Relaxed structures from a DFT study of CH4 adsorbed on a free monolayer of MoS2

They can include metastable forms and reference structures, such as a clean host or a free molecule. Learned potentials proposed many of the starting structures, and made any amorphous part.

A slab (CH4Mo16S32), relaxed in r2SCAN+rVV10 with the first atom held:
53
Lattice="12.6927 0 0 -6.3464 10.9922 0 0 0 20" pbc="T T F"
S 1.587 0.916 5
S 4.76 0.916 5
S 7.933 0.915 4.998
S 11.107 0.915 4.999
S 0 3.664 5
S 3.174 3.664 5
S 6.347 3.664 4.999
S 9.52 3.664 4.999
S -1.586 6.411 4.998
S 1.588 6.411 4.999
S 4.761 6.412 5
S 7.933 6.412 5
S -3.173 9.16 4.999
S 0 9.16 4.998
S 3.174 9.159 4.999
S 6.347 9.159 5
Mo 0 1.831 6.555
Mo 3.174 1.832 6.555
Mo 6.347 1.831 6.555
Mo 9.52 1.831 6.553
Mo -1.587 4.58 6.555
Mo 1.587 4.58 6.555
Mo 4.76 4.58 6.555
Mo 7.933 4.579 6.554
Mo -3.172 7.327 6.554
Mo 0.001 7.328 6.553
Mo 3.174 7.327 6.555
Mo 6.347 7.327 6.555
Mo -4.759 10.076 6.555
Mo -1.586 10.076 6.555
Mo 1.587 10.075 6.554
Mo 4.76 10.075 6.555
S 1.587 0.915 8.11
S 4.761 0.915 8.11
S 7.934 0.915 8.109
S 11.106 0.916 8.11
S 0 3.663 8.111
S 3.174 3.664 8.111
S 6.347 3.663 8.11
S 9.519 3.661 8.108
S -1.585 6.413 8.108
S 1.586 6.412 8.11
S 4.76 6.412 8.111
S 7.934 6.411 8.111
S -3.172 9.159 8.11
S 0 9.159 8.109
S 3.173 9.16 8.11
S 6.347 9.16 8.111
H -1.589 4.456 10.857
H -3.088 5.403 10.962
C -2.15 5.167 11.461
H -1.566 6.078 11.583
H -2.356 4.732 12.437

A slab (CH4Mo16S32), relaxed in r2SCAN+rVV10 with the first atom held:
53
Lattice="12.6927 0 0 -6.3464 10.9922 0 0 0 20" pbc="T T F"
S 1.587 0.916 5
S 4.76 0.917 4.999
S 7.934 0.916 5
S 11.107 0.917 4.999
S 0.001 3.665 5
S 3.173 3.665 5
S 6.347 3.665 5
S 9.52 3.665 5
S -1.586 6.413 5
S 1.587 6.413 5
S 4.76 6.413 5
S 7.934 6.413 5
S -3.173 9.161 5
S 0.001 9.161 5
S 3.173 9.161 4.999
S 6.347 9.161 4.999
Mo 0.001 1.833 6.555
Mo 3.174 1.833 6.555
Mo 6.347 1.833 6.554
Mo 9.521 1.833 6.555
Mo -1.586 4.581 6.556
Mo 1.587 4.581 6.556
Mo 4.76 4.581 6.555
Mo 7.933 4.581 6.555
Mo -3.172 7.329 6.555
Mo 0.001 7.329 6.555
Mo 3.174 7.329 6.555
Mo 6.347 7.329 6.555
Mo -4.759 10.077 6.555
Mo -1.586 10.077 6.554
Mo 1.587 10.077 6.556
Mo 4.761 10.077 6.554
S 1.587 0.916 8.111
S 4.761 0.917 8.11
S 7.933 0.918 8.109
S 11.106 0.916 8.11
S 0.001 3.665 8.111
S 3.174 3.665 8.111
S 6.347 3.665 8.11
S 9.52 3.665 8.111
S -1.586 6.413 8.111
S 1.587 6.414 8.111
S 4.76 6.413 8.111
S 7.933 6.413 8.11
S -3.172 9.161 8.11
S -0.001 9.161 8.11
S 3.176 9.161 8.109
S 6.346 9.161 8.11
H 1.485 10.421 10.816
H 1.629 8.669 11.07
C 1.887 9.648 11.47
H 2.97 9.744 11.521
H 1.462 9.758 12.465
